Relaxed structures from a DFT study of Sn on Al's site at the coherent twin boundary on (111) in Al (Fm-3m)

They can include metastable forms, forms that only their symmetry keeps from distorting, and reference structures, such as a clean host or a free molecule. Many lattices were held, and may come from another functional. Learned potentials proposed many of the starting structures, and made any amorphous part.

A periodic cell with the fault and a point defect at one site (191 Al and 1 Sn atoms), relaxed in r2SCAN:
192
Lattice="8.4618 -4.8854 0 0 9.7708 0 0 0 36.9409" pbc="T T T"
Al 5.641 -3.257 2.238
Al 8.46 -3.256 2.233
Al 4.231 -0.816 2.233
Al 7.048 -0.812 2.233
Al 2.821 1.628 2.231
Al 5.643 1.629 2.233
Al 1.409 4.072 2.233
Al 4.233 4.072 2.233
Al 7.055 4.073 2.233
Al 0 6.514 2.238
Al 2.821 6.509 2.233
Al 1.41 8.955 2.233
Al 7.056 -4.067 4.545
Al 5.636 -1.627 4.545
Al 8.448 -1.62 4.527
Al 1.409 0.813 4.528
Al 4.232 0.813 4.528
Al 7.047 0.818 4.545
Al 2.821 3.259 4.528
Al 5.655 3.265 4.527
Al 1.409 5.694 4.545
Al 4.232 5.694 4.545
Al 0.006 8.144 4.545
Al 2.821 8.126 4.527
Al 7.038 -2.432 6.847
Al 2.821 -0.046 6.787
Al 8.446 0.007 6.847
Al 1.37 2.466 6.787
Al 4.271 2.466 6.787
Al 7.065 2.453 6.847
Al 5.657 4.892 6.847
Al 1.413 7.311 6.847
Al 4.229 7.311 6.847
Al 0.012 0.007 6.859
Al 5.629 0.007 6.859
Al 2.821 4.871 6.859
Al 5.641 -3.257 9.192
Al 8.389 -3.247 9.192
Al 4.258 -0.882 9.192
Al 7.046 -0.811 9.192
Sn 2.821 1.628 9.192
Al 5.714 1.639 9.192
Al 1.365 4.129 9.192
Al 4.276 4.129 9.192
Al 7.057 4.075 9.192
Al 0 6.514 9.192
Al 2.821 6.507 9.192
Al 1.383 8.888 9.192
Al 7.038 -2.432 11.536
Al 0.012 0.007 11.524
Al 5.629 0.007 11.524
Al 8.446 0.007 11.536
Al 7.065 2.453 11.536
Al 2.821 4.871 11.524
Al 5.657 4.892 11.536
Al 1.413 7.311 11.536
Al 4.229 7.311 11.536
Al 2.821 -0.046 11.596
Al 1.37 2.466 11.596
Al 4.271 2.466 11.596
Al 7.056 -4.067 13.838
Al 5.636 -1.627 13.838
Al 7.047 0.818 13.838
Al 1.409 5.694 13.838
Al 4.232 5.694 13.838
Al 0.006 8.144 13.838
Al 8.448 -1.62 13.856
Al 1.409 0.813 13.856
Al 4.232 0.813 13.856
Al 2.821 3.259 13.856
Al 5.655 3.265 13.856
Al 2.821 8.126 13.856
Al 5.641 -3.257 16.145
Al 0 6.514 16.145
Al 8.46 -3.256 16.151
Al 4.231 -0.816 16.151
Al 7.048 -0.812 16.15
Al 2.821 1.628 16.152
Al 5.643 1.629 16.151
Al 1.409 4.072 16.151
Al 4.233 4.072 16.151
Al 7.055 4.073 16.15
Al 2.821 6.509 16.15
Al 1.41 8.955 16.151
Al 4.231 -2.444 18.45
Al 7.051 -2.442 18.45
Al 0 0 18.45
Al 5.641 0 18.45
Al 7.052 2.443 18.45
Al -0.001 4.886 18.45
Al 2.821 4.885 18.45
Al 5.642 4.886 18.45
Al 1.41 7.327 18.45
Al 2.821 -0.001 18.45
Al 1.41 2.443 18.45
Al 4.231 2.443 18.45
Al 7.051 -4.071 20.749
Al 2.821 -1.629 20.749
Al 5.641 -1.629 20.749
Al 1.41 0.814 20.749
Al 4.231 0.814 20.749
Al 7.052 0.814 20.749
Al 0 3.257 20.749
Al 2.821 3.257 20.749
Al 5.641 3.257 20.749
Al 1.41 5.7 20.749
Al 4.231 5.7 20.749
Al 0 8.142 20.749
Al 5.641 -3.257 23.05
Al 1.41 -0.814 23.05
Al 4.231 -0.814 23.05
Al 7.051 -0.814 23.05
Al 0 1.628 23.05
Al 5.641 1.628 23.05
Al 1.41 4.071 23.05
Al 4.231 4.071 23.05
Al 7.052 4.071 23.05
Al 0 6.514 23.05
Al 2.821 6.514 23.05
Al 2.821 1.628 23.051
Al 4.231 -2.443 25.346
Al 7.052 -2.443 25.346
Al 0 0 25.346
Al 2.821 0 25.346
Al 5.641 0 25.346
Al 1.41 2.443 25.346
Al 4.231 2.443 25.346
Al 7.051 2.443 25.346
Al 0 4.885 25.346
Al 2.821 4.885 25.346
Al 5.641 4.885 25.346
Al 1.41 7.328 25.346
Al 7.052 -4.071 27.662
Al 2.821 -1.628 27.662
Al 5.641 -1.628 27.662
Al 1.41 0.814 27.662
Al 4.231 0.814 27.662
Al 7.051 0.814 27.662
Al 0 3.257 27.662
Al 2.821 3.257 27.662
Al 5.641 3.257 27.662
Al 1.41 5.699 27.662
Al 4.231 5.699 27.662
Al 0 8.142 27.662
Al 4.231 -2.443 29.979
Al 7.052 -2.443 29.979
Al 0 0 29.979
Al 2.821 0 29.979
Al 5.641 0 29.979
Al 1.41 2.443 29.979
Al 4.231 2.443 29.979
Al 7.051 2.443 29.979
Al 0 4.885 29.979
Al 2.821 4.885 29.979
Al 5.641 4.885 29.979
Al 1.41 7.328 29.979
Al 5.641 -3.257 32.274
Al 1.41 -0.814 32.274
Al 4.231 -0.814 32.274
Al 7.051 -0.814 32.275
Al 0 1.628 32.274
Al 2.821 1.628 32.273
Al 5.641 1.628 32.274
Al 1.41 4.071 32.274
Al 4.231 4.071 32.274
Al 7.052 4.071 32.275
Al 0 6.514 32.274
Al 2.821 6.514 32.275
Al 7.051 -4.071 34.575
Al 2.821 -1.629 34.575
Al 5.641 -1.629 34.575
Al 1.41 0.814 34.575
Al 4.231 0.814 34.575
Al 7.052 0.814 34.575
Al 0 3.257 34.575
Al 2.821 3.257 34.575
Al 5.641 3.257 34.575
Al 1.41 5.7 34.575
Al 4.231 5.7 34.575
Al 0 8.142 34.575
Al 4.231 -2.444 36.875
Al 7.051 -2.442 36.875
Al 0 0 36.875
Al 2.821 -0.001 36.874
Al 5.641 0 36.875
Al 1.41 2.443 36.874
Al 4.231 2.443 36.874
Al 7.052 2.443 36.875
Al -0.001 4.886 36.875
Al 2.821 4.885 36.875
Al 5.642 4.886 36.875
Al 1.41 7.327 36.875

A periodic cell with the fault and a point defect at one site (191 Al and 1 Sn atoms), relaxed in r2SCAN:
192
Lattice="8.4618 -4.8854 0 0 9.7708 0 0 0 36.9409" pbc="T T T"
Al 5.627 -3.249 2.221
Al 1.412 -0.815 2.221
Al 4.227 -0.811 2.239
Al 7.05 -0.82 2.239
Al 0 1.63 2.221
Al 2.835 1.637 2.221
Al 5.647 1.63 2.239
Al 1.411 4.066 2.239
Al 4.235 4.075 2.239
Al 7.05 4.07 2.221
Al 0 6.498 2.221
Al 2.815 6.516 2.239
Al 7.01 -4.047 4.482
Al 5.626 -1.622 4.547
Al 1.452 0.838 4.482
Al 4.244 0.824 4.547
Al 7.053 0.798 4.547
Al 2.836 3.263 4.547
Al 1.408 5.683 4.547
Al 4.218 5.709 4.547
Al 0 8.094 4.482
Al 2.809 -1.622 4.557
Al 0 3.244 4.557
Al 5.652 3.263 4.557
Al 4.23 -2.442 6.87
Al 7.014 -2.379 6.869
Sn 0 0 6.853
Al 2.894 0.001 6.869
Al 5.641 0 6.868
Al 4.231 2.443 6.87
Al 7.015 2.379 6.869
Al 1.448 2.506 6.869
Al 0 4.885 6.87
Al 2.821 4.885 6.868
Al 5.568 4.886 6.869
Al 1.446 7.264 6.869
Al 5.653 -3.264 9.204
Al 4.242 -0.822 9.213
Al 7.053 -0.801 9.213
Al 2.809 1.622 9.204
Al 5.629 1.623 9.213
Al 1.409 4.085 9.213
Al 4.22 4.063 9.213
Al 0 6.527 9.204
Al 2.833 6.508 9.213
Al 1.444 -0.834 9.271
Al 0 1.667 9.271
Al 7.018 4.052 9.271
Al 4.233 -2.444 11.539
Al 0 0 11.548
Al 5.641 0 11.54
Al 4.228 2.441 11.539
Al 0 4.888 11.539
Al 2.821 4.885 11.54
Al 7.045 -2.437 11.551
Al 2.829 0.002 11.551
Al 1.417 2.449 11.551
Al 7.049 2.434 11.551
Al 5.633 4.888 11.551
Al 1.413 7.32 11.551
Al 7.052 -4.071 13.845
Al 2.822 -1.629 13.843
Al 5.64 -1.628 13.844
Al 1.41 0.814 13.845
Al 4.232 0.815 13.844
Al 7.052 0.813 13.844
Al 0 3.258 13.843
Al 2.822 3.257 13.844
Al 5.64 3.256 13.843
Al 1.41 5.698 13.844
Al 4.23 5.701 13.844
Al 0 8.143 13.845
Al 5.641 -3.257 16.146
Al 1.411 -0.814 16.146
Al 4.231 -0.814 16.146
Al 7.051 -0.814 16.146
Al 0 1.629 16.146
Al 2.821 1.629 16.146
Al 5.641 1.628 16.146
Al 1.411 4.071 16.146
Al 4.231 4.071 16.146
Al 7.051 4.071 16.146
Al 0 6.514 16.146
Al 2.82 6.514 16.146
Al 4.231 -2.443 18.446
Al 7.051 -2.443 18.445
Al 0 0 18.444
Al 2.82 0 18.445
Al 5.641 0 18.445
Al 1.41 2.443 18.445
Al 4.231 2.443 18.446
Al 7.052 2.443 18.445
Al 0 4.885 18.446
Al 2.821 4.885 18.445
Al 5.641 4.886 18.445
Al 1.41 7.328 18.445
Al 7.052 -4.071 20.743
Al 2.82 -1.628 20.743
Al 5.641 -1.629 20.743
Al 1.41 0.814 20.743
Al 4.231 0.814 20.743
Al 7.052 0.814 20.743
Al 0 3.257 20.743
Al 2.821 3.257 20.743
Al 5.641 3.257 20.743
Al 1.41 5.7 20.743
Al 4.231 5.7 20.743
Al 0 8.143 20.743
Al 5.641 -3.257 23.044
Al 1.41 -0.814 23.044
Al 4.231 -0.814 23.044
Al 7.052 -0.814 23.044
Al 0 1.628 23.044
Al 2.821 1.628 23.044
Al 5.641 1.629 23.044
Al 1.41 4.071 23.044
Al 4.231 4.071 23.044
Al 7.052 4.071 23.044
Al 0 6.514 23.044
Al 2.821 6.514 23.044
Al 4.231 -2.443 25.34
Al 7.052 -2.443 25.34
Al 0 0 25.34
Al 2.82 0 25.34
Al 5.641 0 25.34
Al 1.41 2.442 25.34
Al 4.231 2.443 25.34
Al 7.052 2.443 25.34
Al 0 4.886 25.34
Al 2.821 4.885 25.34
Al 5.642 4.885 25.34
Al 1.41 7.328 25.34
Al 7.052 -4.071 27.656
Al 2.821 -1.629 27.656
Al 5.641 -1.628 27.656
Al 1.41 0.814 27.656
Al 4.231 0.814 27.656
Al 7.051 0.814 27.656
Al 0 3.257 27.656
Al 2.821 3.257 27.656
Al 5.641 3.257 27.656
Al 1.41 5.7 27.656
Al 4.231 5.7 27.656
Al 0 8.143 27.656
Al 4.231 -2.443 29.972
Al 7.051 -2.443 29.972
Al 0 0 29.972
Al 2.82 0 29.972
Al 5.641 0 29.973
Al 1.41 2.443 29.972
Al 4.231 2.443 29.972
Al 7.052 2.443 29.972
Al 0 4.885 29.972
Al 2.821 4.885 29.973
Al 5.641 4.886 29.972
Al 1.41 7.328 29.972
Al 5.641 -3.257 32.268
Al 1.411 -0.814 32.268
Al 4.231 -0.814 32.268
Al 7.051 -0.814 32.268
Al 0 1.629 32.268
Al 2.821 1.629 32.268
Al 5.641 1.628 32.268
Al 1.411 4.071 32.268
Al 4.231 4.071 32.268
Al 7.051 4.071 32.268
Al 0 6.514 32.268
Al 2.82 6.514 32.268
Al 7.051 -4.071 34.57
Al 2.82 -1.628 34.57
Al 5.641 -1.628 34.571
Al 1.411 0.815 34.57
Al 4.232 0.815 34.571
Al 7.051 0.814 34.571
Al 0 3.257 34.57
Al 2.821 3.257 34.571
Al 5.641 3.257 34.57
Al 1.41 5.699 34.571
Al 4.23 5.7 34.571
Al 0 8.142 34.57
Al 4.227 -2.44 36.869
Al 7.05 -2.442 36.869
Al 0 0 36.868
Al 2.822 0.001 36.869
Al 5.641 0 36.875
Al 1.412 2.444 36.869
Al 4.235 2.445 36.869
Al 7.051 2.441 36.869
Al 0 4.88 36.869
Al 2.821 4.885 36.875
Al 5.639 4.886 36.869
Al 1.411 7.326 36.869

A periodic cell with the fault and a point defect at one site (191 Al and 1 Sn atoms), relaxed in r2SCAN:
192
Lattice="8.4618 -4.8854 0 0 9.7708 0 0 0 36.9409" pbc="T T T"
Al 5.628 -3.247 2.242
Al 8.422 -3.234 2.18
Al 7.037 -0.808 2.242
Al 5.654 1.638 2.242
Al 2.861 1.652 2.18
Al 4.246 4.078 2.242
Al 0.002 6.498 2.242
Al 2.819 6.498 2.242
Al 1.41 8.91 2.18
Al 4.22 -0.808 2.252
Al 1.41 4.059 2.252
Al 7.062 4.078 2.252
Al 5.641 -1.628 4.567
Al 8.425 -1.565 4.568
Sn 1.41 0.814 4.572
Al 4.304 0.814 4.568
Al 7.051 0.814 4.567
Al 8.425 3.194 4.568
Al 2.857 3.32 4.568
Al 5.641 3.257 4.567
Al 1.41 5.7 4.567
Al 4.231 5.7 4.567
Al 6.979 5.7 4.568
Al 2.857 8.079 4.568
Al 4.247 -2.45 6.888
Al 7.063 -2.449 6.878
Al 5.655 -0.01 6.888
Al 4.22 2.436 6.878
Al 7.036 2.436 6.888
Al 0.002 4.903 6.888
Al 2.819 4.903 6.888
Al 5.627 4.875 6.888
Al 1.41 7.341 6.878
Al 2.863 -0.024 6.954
Al 1.41 2.491 6.954
Al 8.42 4.861 6.954
Al 5.645 -3.26 9.211
Al 8.46 -3.256 9.231
Al 4.245 -0.822 9.229
Al 7.056 -0.816 9.211
Al 2.822 1.629 9.231
Al 5.637 1.625 9.211
Al 1.41 4.087 9.229
Al 4.226 4.069 9.211
Al 7.038 4.063 9.229
Al -0.001 6.519 9.211
Al 2.821 6.519 9.211
Al 1.41 8.955 9.231
Al 7.049 -2.441 11.537
Al 2.822 -0.001 11.543
Al 5.644 0.001 11.537
Al 8.46 0.002 11.537
Al 1.41 2.445 11.543
Al 4.233 2.444 11.537
Al 7.051 2.44 11.537
Al 2.823 4.887 11.537
Al 5.639 4.886 11.537
Al 8.46 4.884 11.543
Al 1.41 7.326 11.537
Al 4.231 7.326 11.537
Al 7.051 -4.071 13.836
Al 2.82 -1.629 13.836
Al 5.641 -1.628 13.837
Al 1.41 0.814 13.838
Al 4.231 0.815 13.836
Al 7.051 0.814 13.837
Al -0.001 3.257 13.836
Al 2.821 3.257 13.836
Al 5.642 3.257 13.837
Al 1.41 5.699 13.837
Al 4.231 5.7 13.837
Al 0 8.142 13.836
Al 5.641 -3.257 16.139
Al 1.41 -0.814 16.138
Al 4.23 -0.814 16.138
Al 7.051 -0.814 16.139
Al 0 1.629 16.138
Al 2.821 1.629 16.138
Al 5.641 1.629 16.139
Al 1.41 4.07 16.138
Al 4.231 4.071 16.139
Al 7.052 4.072 16.138
Al 0 6.514 16.139
Al 2.82 6.514 16.139
Al 4.231 -2.443 18.438
Al 7.051 -2.443 18.437
Al 0 0 18.438
Al 2.82 0 18.438
Al 5.641 0 18.438
Al 1.41 2.442 18.438
Al 4.231 2.443 18.437
Al 7.052 2.443 18.438
Al 0 4.885 18.438
Al 2.821 4.885 18.438
Al 5.641 4.885 18.438
Al 1.41 7.328 18.437
Al 7.052 -4.071 20.737
Al 2.82 -1.628 20.737
Al 5.641 -1.628 20.736
Al 1.41 0.814 20.736
Al 4.231 0.814 20.737
Al 7.051 0.814 20.737
Al 0 3.257 20.737
Al 2.821 3.257 20.737
Al 5.641 3.257 20.736
Al 1.41 5.7 20.736
Al 4.231 5.7 20.737
Al 0 8.142 20.737
Al 5.641 -3.257 23.038
Al 1.41 -0.814 23.038
Al 4.23 -0.814 23.038
Al 7.051 -0.814 23.038
Al 0 1.629 23.038
Al 2.821 1.629 23.038
Al 5.641 1.629 23.038
Al 1.41 4.071 23.038
Al 4.231 4.071 23.038
Al 7.052 4.071 23.038
Al 0 6.514 23.038
Al 2.82 6.514 23.038
Al 4.231 -2.443 25.335
Al 7.051 -2.443 25.335
Al 0 0 25.334
Al 2.82 0 25.334
Al 5.641 0 25.335
Al 1.41 2.442 25.334
Al 4.231 2.443 25.335
Al 7.052 2.443 25.335
Al 0 4.885 25.335
Al 2.821 4.885 25.335
Al 5.641 4.886 25.335
Al 1.41 7.328 25.335
Al 7.052 -4.071 27.652
Al 2.82 -1.628 27.652
Al 5.641 -1.628 27.652
Al 1.41 0.814 27.651
Al 4.23 0.814 27.652
Al 7.051 0.814 27.652
Al 0 3.257 27.652
Al 2.82 3.257 27.652
Al 5.642 3.257 27.652
Al 1.41 5.699 27.652
Al 4.231 5.7 27.652
Al 0 8.143 27.652
Al 4.231 -2.443 29.968
Al 7.051 -2.443 29.968
Al 0 0 29.968
Al 2.821 0 29.968
Al 5.641 0 29.968
Al 1.41 2.443 29.968
Al 4.231 2.443 29.968
Al 7.052 2.443 29.968
Al 0 4.885 29.968
Al 2.821 4.885 29.968
Al 5.641 4.886 29.968
Al 1.41 7.328 29.968
Al 5.64 -3.257 32.266
Al 8.461 -3.256 32.265
Al 4.231 -0.814 32.265
Al 7.051 -0.814 32.266
Al 2.822 1.629 32.265
Al 5.642 1.629 32.266
Al 1.41 4.071 32.265
Al 4.232 4.072 32.266
Al 7.052 4.071 32.265
Al 0 6.513 32.266
Al 2.821 6.513 32.266
Al 1.41 8.955 32.265
Al 7.05 -4.071 34.567
Al 5.637 -1.626 34.567
Al 8.46 -1.627 34.567
Al 1.41 0.814 34.566
Al 4.233 0.815 34.567
Al 7.051 0.814 34.573
Al 2.822 3.258 34.567
Al 5.645 3.259 34.567
Al 1.41 5.695 34.567
Al 4.231 5.7 34.573
Al 0 8.141 34.567
Al 2.821 8.141 34.567
Al 4.226 -2.441 36.877
Al 7.038 -2.435 36.86
Al 2.822 -0.001 36.86
Al 5.637 0.004 36.877
Al 1.41 2.444 36.86
Al 7.057 2.445 36.877
Al 4.244 2.45 36.86
Al -0.001 4.88 36.877
Al 2.821 4.88 36.877
Al 5.646 4.889 36.877
Al 8.461 4.885 36.86
Al 1.41 7.313 36.86

A periodic cell with the fault and a point defect at one site (191 Al and 1 Sn atoms), relaxed in r2SCAN:
192
Lattice="8.4618 -4.8854 0 0 9.7708 0 0 0 36.9409" pbc="T T T"
Al 5.641 -3.257 2.261
Al 8.389 -3.257 2.261
Al 4.268 -0.877 2.261
Al 7.052 -0.814 2.261
Sn 2.821 1.628 2.261
Al 5.714 1.628 2.261
Al 1.374 4.135 2.261
Al 4.267 4.135 2.261
Al 7.051 4.071 2.261
Al 0 6.514 2.261
Al 2.821 6.514 2.261
Al 1.373 8.893 2.261
Al 2.821 -1.616 4.577
Al 5.656 -1.635 4.587
Al 1.37 0.791 4.649
Al 4.271 0.791 4.649
Al 7.064 0.805 4.587
Al 0.011 3.251 4.577
Al 2.821 3.303 4.649
Al 5.63 3.251 4.577
Al 8.447 3.251 4.587
Al 1.412 5.715 4.587
Al 4.229 5.715 4.587
Al 7.039 5.69 4.587
Al 4.232 -2.437 6.889
Al 7.056 -2.446 6.889
Al 2.821 -0.001 6.908
Al 5.655 -0.008 6.907
Al 1.409 2.443 6.908
Al 4.232 2.443 6.908
Al 7.047 2.439 6.889
Al 0.005 4.884 6.889
Al 2.821 4.901 6.907
Al 5.636 4.884 6.889
Al 8.448 4.878 6.907
Al 1.409 7.334 6.889
Al 5.641 -3.257 9.212
Al 8.46 -3.258 9.218
Al 4.232 -0.815 9.218
Al 7.055 -0.816 9.218
Al 2.821 1.628 9.22
Al 5.643 1.627 9.218
Al 1.41 4.073 9.218
Al 4.231 4.073 9.218
Al 7.048 4.069 9.218
Al 0 6.514 9.212
Al 2.821 6.518 9.218
Al 1.409 8.956 9.218
Al 4.231 -2.443 11.535
Al 7.051 -2.443 11.535
Al 0 0 11.534
Al 2.821 0 11.536
Al 5.641 0 11.534
Al 1.41 2.443 11.536
Al 4.231 2.443 11.536
Al 7.052 2.442 11.535
Al 0 4.886 11.535
Al 2.821 4.886 11.534
Al 5.641 4.886 11.535
Al 1.41 7.328 11.535
Al 7.051 -4.071 13.833
Al 2.821 -1.628 13.832
Al 5.641 -1.629 13.833
Al 1.41 0.814 13.832
Al 4.231 0.814 13.832
Al 7.052 0.814 13.833
Al 0 3.257 13.832
Al 2.821 3.257 13.832
Al 5.641 3.257 13.832
Al 1.41 5.7 13.833
Al 4.231 5.7 13.833
Al 0 8.142 13.833
Al 5.641 -3.257 16.133
Al 1.41 -0.814 16.133
Al 4.231 -0.814 16.133
Al 7.052 -0.814 16.133
Al 0 1.629 16.133
Al 2.821 1.628 16.134
Al 5.641 1.629 16.133
Al 1.41 4.071 16.133
Al 4.231 4.071 16.133
Al 7.051 4.071 16.133
Al 0 6.514 16.133
Al 2.821 6.514 16.133
Al 4.231 -2.443 18.432
Al 7.051 -2.443 18.432
Al 0 0 18.432
Al 2.821 0 18.433
Al 5.641 0 18.432
Al 1.411 2.443 18.433
Al 4.231 2.443 18.433
Al 7.052 2.443 18.432
Al 0 4.885 18.432
Al 2.821 4.885 18.432
Al 5.641 4.885 18.432
Al 1.41 7.328 18.432
Al 7.051 -4.071 20.731
Al 2.821 -1.628 20.731
Al 5.641 -1.629 20.731
Al 1.41 0.814 20.731
Al 4.231 0.814 20.731
Al 7.052 0.814 20.731
Al 0 3.257 20.731
Al 2.821 3.257 20.731
Al 5.641 3.257 20.731
Al 1.41 5.7 20.731
Al 4.231 5.7 20.731
Al 0 8.142 20.731
Al 5.641 -3.257 23.033
Al 1.41 -0.814 23.033
Al 4.231 -0.814 23.033
Al 7.051 -0.814 23.033
Al 0 1.628 23.033
Al 2.821 1.628 23.033
Al 5.641 1.628 23.033
Al 1.41 4.071 23.033
Al 4.231 4.071 23.033
Al 7.051 4.071 23.033
Al 0 6.514 23.033
Al 2.821 6.514 23.033
Al 4.231 -2.443 25.329
Al 7.051 -2.443 25.329
Al 0 0 25.33
Al 2.821 0.001 25.329
Al 5.641 0 25.33
Al 1.411 2.442 25.329
Al 4.23 2.442 25.329
Al 7.052 2.443 25.329
Al 0 4.886 25.329
Al 2.821 4.886 25.33
Al 5.641 4.886 25.329
Al 1.41 7.328 25.329
Al 7.051 -4.071 27.646
Al 2.821 -1.628 27.646
Al 5.641 -1.629 27.646
Al 1.41 0.814 27.646
Al 4.231 0.814 27.646
Al 7.052 0.814 27.646
Al 0 3.257 27.646
Al 2.821 3.257 27.646
Al 5.641 3.257 27.646
Al 1.41 5.7 27.646
Al 4.231 5.7 27.646
Al 0 8.142 27.646
Al 4.231 -2.444 29.964
Al 7.051 -2.442 29.964
Al 0 0 29.963
Al 2.821 0 29.963
Al 5.641 0 29.963
Al 1.41 2.443 29.963
Al 4.231 2.443 29.963
Al 7.052 2.443 29.964
Al -0.001 4.886 29.964
Al 2.821 4.885 29.963
Al 5.642 4.886 29.964
Al 1.41 7.327 29.964
Al 5.641 -3.257 32.265
Al 8.46 -3.256 32.26
Al 4.231 -0.816 32.26
Al 7.047 -0.812 32.26
Al 2.821 1.628 32.259
Al 5.643 1.629 32.26
Al 1.409 4.072 32.26
Al 4.232 4.072 32.26
Al 7.056 4.074 32.26
Al 0 6.514 32.265
Al 2.821 6.509 32.26
Al 1.41 8.955 32.26
Al 7.056 -4.068 34.572
Al 5.636 -1.626 34.572
Al 8.449 -1.621 34.555
Al 1.409 0.814 34.555
Al 4.232 0.814 34.555
Al 7.047 0.818 34.572
Al 2.821 3.258 34.555
Al 5.654 3.264 34.555
Al 1.409 5.694 34.572
Al 4.232 5.694 34.572
Al 0.005 8.144 34.572
Al 2.821 8.127 34.555
Al 2.821 -0.045 36.816
Al 1.371 2.465 36.816
Al 4.27 2.465 36.816
Al 7.039 -2.434 36.878
Al 0.01 0.006 36.887
Al 5.631 0.006 36.887
Al 8.448 0.006 36.878
Al 7.064 2.452 36.878
Al 2.821 4.873 36.887
Al 5.655 4.892 36.878
Al 1.412 7.313 36.878
Al 4.229 7.313 36.878

A periodic cell with the fault and a point defect at one site (191 Al and 1 Sn atoms), relaxed in r2SCAN:
192
Lattice="8.4618 -4.8854 0 0 9.7708 0 0 0 36.9409" pbc="T T T"
Al 5.652 -3.263 2.271
Al 1.45 -0.837 2.344
Al 4.244 -0.824 2.281
Al 7.053 -0.798 2.281
Al 2.81 1.622 2.271
Al 5.626 1.622 2.281
Al 0 1.675 2.344
Al 7.012 4.048 2.344
Al 1.409 4.087 2.281
Al 4.218 4.062 2.281
Al 0 6.526 2.271
Al 2.835 6.507 2.281
Al 7.05 -4.07 4.607
Al 2.834 -1.636 4.606
Al 5.646 -1.63 4.589
Al 1.412 0.815 4.607
Al 4.227 0.811 4.589
Al 7.051 0.82 4.589
Al 5.628 3.249 4.606
Al 0 3.272 4.606
Al 2.816 3.255 4.589
Al 1.411 5.705 4.589
Al 4.235 5.696 4.589
Al 0 8.141 4.607
Al 4.235 -2.445 6.897
Al 7.051 -2.441 6.897
Al 0 0 6.898
Al 2.823 -0.001 6.897
Al 5.641 0 6.891
Al 1.411 2.445 6.897
Al 4.227 2.44 6.897
Al 7.05 2.441 6.897
Al 0 4.89 6.897
Al 2.821 4.885 6.891
Al 5.639 4.885 6.897
Al 1.412 7.327 6.897
Al 5.641 -3.257 9.214
Al 1.411 -0.815 9.214
Al 4.232 -0.815 9.213
Al 7.051 -0.813 9.213
Al 0 1.629 9.214
Al 2.82 1.628 9.214
Al 5.64 1.628 9.213
Al 1.41 4.072 9.213
Al 4.23 4.071 9.213
Al 7.051 4.071 9.214
Al 0 6.514 9.214
Al 2.821 6.513 9.213
Al 4.231 -2.443 11.531
Al 7.052 -2.443 11.531
Al 0 0 11.53
Al 2.82 0 11.531
Al 5.641 0 11.531
Al 1.41 2.443 11.531
Al 4.231 2.443 11.531
Al 7.052 2.443 11.531
Al 0 4.886 11.531
Al 2.821 4.885 11.531
Al 5.641 4.885 11.531
Al 1.41 7.328 11.531
Al 7.052 -4.071 13.827
Al 2.82 -1.628 13.827
Al 5.641 -1.629 13.827
Al 1.41 0.814 13.827
Al 4.231 0.814 13.827
Al 7.052 0.814 13.827
Al 0 3.257 13.827
Al 2.821 3.257 13.827
Al 5.641 3.257 13.827
Al 1.41 5.7 13.827
Al 4.231 5.7 13.827
Al 0 8.143 13.827
Al 5.641 -3.257 16.128
Al 1.41 -0.814 16.128
Al 4.231 -0.814 16.128
Al 7.051 -0.814 16.128
Al 0 1.628 16.128
Al 2.821 1.628 16.128
Al 5.641 1.628 16.128
Al 1.41 4.071 16.128
Al 4.231 4.071 16.128
Al 7.052 4.071 16.128
Al 0 6.514 16.128
Al 2.821 6.514 16.128
Al 4.231 -2.443 18.427
Al 7.052 -2.443 18.427
Al 0 0 18.427
Al 2.82 0 18.427
Al 5.641 0 18.427
Al 1.41 2.442 18.427
Al 4.231 2.443 18.427
Al 7.052 2.443 18.427
Al 0 4.885 18.427
Al 2.821 4.885 18.427
Al 5.642 4.885 18.427
Al 1.41 7.328 18.427
Al 7.052 -4.071 20.726
Al 2.821 -1.628 20.726
Al 5.641 -1.628 20.726
Al 1.41 0.814 20.726
Al 4.231 0.814 20.726
Al 7.051 0.814 20.726
Al 0 3.257 20.726
Al 2.821 3.257 20.726
Al 5.641 3.257 20.726
Al 1.41 5.7 20.726
Al 4.231 5.7 20.726
Al 0 8.142 20.726
Al 5.641 -3.257 23.027
Al 1.41 -0.814 23.027
Al 4.231 -0.814 23.027
Al 7.052 -0.814 23.027
Al 0 1.628 23.027
Al 2.82 1.628 23.027
Al 5.641 1.629 23.027
Al 1.41 4.071 23.027
Al 4.231 4.071 23.027
Al 7.052 4.071 23.027
Al 0 6.514 23.027
Al 2.821 6.514 23.027
Al 4.231 -2.443 25.322
Al 7.052 -2.443 25.323
Al 0 0 25.324
Al 2.82 0 25.323
Al 5.641 0 25.323
Al 1.41 2.443 25.323
Al 4.231 2.443 25.322
Al 7.052 2.443 25.323
Al 0 4.885 25.322
Al 2.821 4.885 25.323
Al 5.641 4.885 25.323
Al 1.41 7.328 25.323
Al 7.051 -4.071 27.64
Al 2.82 -1.628 27.64
Al 5.64 -1.628 27.641
Al 1.411 0.815 27.64
Al 4.232 0.815 27.641
Al 7.051 0.813 27.641
Al 0 3.257 27.64
Al 2.821 3.258 27.641
Al 5.641 3.257 27.64
Al 1.41 5.699 27.641
Al 4.23 5.7 27.641
Al 0 8.142 27.64
Al 4.227 -2.44 29.957
Al 7.05 -2.441 29.957
Al 0 0 29.956
Al 2.823 0.001 29.957
Al 5.641 0 29.963
Al 1.412 2.444 29.957
Al 4.235 2.445 29.957
Al 7.051 2.441 29.957
Al 0 4.881 29.957
Al 2.821 4.885 29.963
Al 5.639 4.886 29.957
Al 1.411 7.326 29.957
Al 5.628 -3.249 32.248
Al 1.412 -0.815 32.247
Al 0 1.63 32.247
Al 2.834 1.636 32.248
Al 7.05 4.07 32.247
Al 0 6.499 32.248
Al 4.227 -0.811 32.265
Al 7.051 -0.82 32.265
Al 5.646 1.63 32.265
Al 1.411 4.066 32.265
Al 4.235 4.074 32.265
Al 2.816 6.516 32.265
Al 7.012 -4.048 34.51
Al 1.45 0.837 34.51
Al 0 8.096 34.51
Al 2.81 -1.622 34.583
Al 5.626 -1.622 34.573
Al 4.244 0.824 34.573
Al 7.053 0.798 34.573
Al 0 3.244 34.583
Al 2.835 3.264 34.573
Al 5.652 3.263 34.583
Al 1.409 5.684 34.573
Al 4.218 5.709 34.573
Al 4.231 -2.443 36.897
Al 7.015 -2.379 36.897
Sn 0 0 36.897
Al 2.894 0 36.897
Al 5.641 0 36.897
Al 4.231 2.443 36.897
Al 7.015 2.379 36.897
Al 1.447 2.506 36.897
Al 0 4.885 36.897
Al 2.821 4.885 36.897
Al 5.568 4.885 36.897
Al 1.447 7.265 36.897
